Relaxed structures: AuSn2 with Fe on 4 of 8 Au sites

The cell and atoms relaxed within their starting symmetry. The learned potential PET-MAD chose the sites of any additives.

The crystal (Au4Fe4Sn16), relaxed in r2SCAN:
{"group": "P2_1/c", "cell": {"a": 6.996, "b": 11.412, "c": 6.956, "beta": 92.24}, "sites": [["Au", "4e", 0.1308, 0.6038, 0.4844], ["Fe", "4e", 0.3591, 0.1459, 0.4928], ["Sn", "4e", 0.0145, 0.6631, 0.1011], ["Sn", "4e", 0.2343, 0.1214, 0.8454], ["Sn", "4e", 0.3064, 0.5685, 0.8452], ["Sn", "4e", 0.4731, 0.6686, 0.3405]]}
